Relaxed surfaces of ThRh2P2 (P4/nmm)

Miller indices refer to the conventional cell with roughly a = 4.1 Å, c = 9.5 Å. A slab's termination, or an adsorbate's site, needn't be the most stable one. Unless it was free, the lattice is the bulk crystal's, which may come from another functional.

A (112) slab (12 P, 12 Rh and 6 Th atoms), relaxed in RPBE:
30
Lattice="5.9855 0 0 0 11.2672 0 0 0 22.0973" pbc="T T F"
P 1.855 2.517 8.14
P 4.131 2.517 8.14
Rh 0 4.004 8.131
P 0 9.97 8.164
Th 2.993 5.294 8.677
Th 2.993 11.01 8.725
Rh 1.383 8.159 8.767
Rh 4.603 8.159 8.767
P 0 6.174 9.023
Rh 0 0.89 9.121
Rh 2.993 2.589 10.315
P 2.993 8.396 10.461
Th 0 3.622 10.869
P 1.451 0.864 11.049
P 4.534 0.864 11.049
Rh 1.522 6.498 11.049
Rh 4.464 6.498 11.049
Th 0 9.374 11.228
P 2.993 4.599 11.637
Rh 2.993 10.406 11.783
Rh 0 0.838 12.977
P 0 6.821 13.074
Rh 1.383 4.836 13.331
Rh 4.603 4.836 13.331
Th 2.993 1.985 13.372
Th 2.993 7.701 13.421
P 0 3.025 13.933
Rh 0 8.991 13.966
P 1.855 10.478 13.958
P 4.131 10.478 13.958

A (112) slab with H added as an adsorbate (1 H, 12 P, 12 Rh and 6 Th atoms), relaxed in RPBE with the first 18 atoms held:
31
Lattice="5.9855 0 0 0 11.2672 0 0 0 22.0973" pbc="T T F"
P 1.855 2.517 6.89
P 4.131 2.517 6.89
Rh 0 4.004 6.881
P 0 9.97 6.914
Th 2.993 5.294 7.427
Rh 1.383 8.159 7.517
Rh 4.603 8.159 7.517
Th 2.993 11.01 7.475
P 0 6.174 7.773
Rh 0 0.89 7.871
Rh 2.993 2.589 9.065
P 2.993 8.396 9.211
Th 0 3.622 9.619
P 1.451 0.864 9.799
P 4.534 0.864 9.799
Rh 1.522 6.498 9.799
Rh 4.464 6.498 9.799
Th 0 9.374 9.978
P 2.993 4.602 10.345
Rh 2.993 10.422 10.531
Rh 0 0.869 11.733
P 0 6.843 11.851
Th 2.993 1.998 12.122
Rh 1.41 4.865 12.153
Rh 4.575 4.865 12.153
Th 2.993 7.747 12.176
P 0 3.045 12.656
Rh 0 9.03 12.715
P 1.852 10.508 12.705
P 4.133 10.508 12.705
H 2.993 5.312 12.995

A (112) slab with H added as an adsorbate (1 H, 12 P, 12 Rh and 6 Th atoms), relaxed in RPBE with the first 18 atoms held:
31
Lattice="5.9855 0 0 0 11.2672 0 0 0 22.0973" pbc="T T F"
P 1.855 2.517 6.89
P 4.131 2.517 6.89
Rh 0 4.004 6.881
P 0 9.97 6.914
Th 2.993 5.294 7.427
Rh 1.383 8.159 7.517
Rh 4.603 8.159 7.517
Th 2.993 11.01 7.475
P 0 6.174 7.773
Rh 0 0.89 7.871
Rh 2.993 2.589 9.065
P 2.993 8.396 9.211
Th 0 3.622 9.619
P 1.451 0.864 9.799
P 4.534 0.864 9.799
Rh 1.522 6.498 9.799
Rh 4.464 6.498 9.799
Th 0 9.374 9.978
P 2.993 4.604 10.402
Rh 2.993 10.404 10.52
Rh 0 0.886 11.695
P 0 6.796 11.812
Th 2.993 1.992 12.094
Rh 1.366 4.82 12.082
Rh 4.62 4.82 12.082
Th 2.993 7.685 12.163
Rh 0 8.94 12.727
P 1.844 10.475 12.688
P 4.141 10.475 12.688
P 0 3.029 12.916
H 0 2.855 14.349

A (112) slab with CH3 added as an adsorbate (1 C, 3 H, 12 P, 12 Rh and 6 Th atoms), relaxed in RPBE with the first 18 atoms held:
34
Lattice="5.9855 0 0 0 11.2672 0 0 0 22.0973" pbc="T T F"
P 1.855 2.517 6.89
P 4.131 2.517 6.89
Rh 0 4.004 6.881
P 0 9.97 6.914
Th 2.993 5.294 7.427
Rh 1.383 8.159 7.517
Rh 4.603 8.159 7.517
Th 2.993 11.01 7.475
P 0 6.174 7.773
Rh 0 0.89 7.871
Rh 2.993 2.589 9.065
P 2.993 8.396 9.211
Th 0 3.622 9.619
P 1.451 0.864 9.799
P 4.534 0.864 9.799
Rh 1.522 6.498 9.799
Rh 4.464 6.498 9.799
Th 0 9.374 9.978
P 2.992 4.608 10.4
Rh 2.993 10.406 10.522
Rh 0.003 0.893 11.702
P 5.985 6.795 11.819
Th 2.993 1.999 12.074
Rh 1.36 4.813 12.082
Rh 4.625 4.813 12.082
Th 2.991 7.691 12.158
Rh 5.975 8.943 12.726
P 1.84 10.476 12.688
P 4.138 10.486 12.689
P 0 3.038 12.944
C 5.984 2.785 14.822
H 0.878 2.201 15.134
H 5.095 2.216 15.135
H 0.006 3.754 15.337
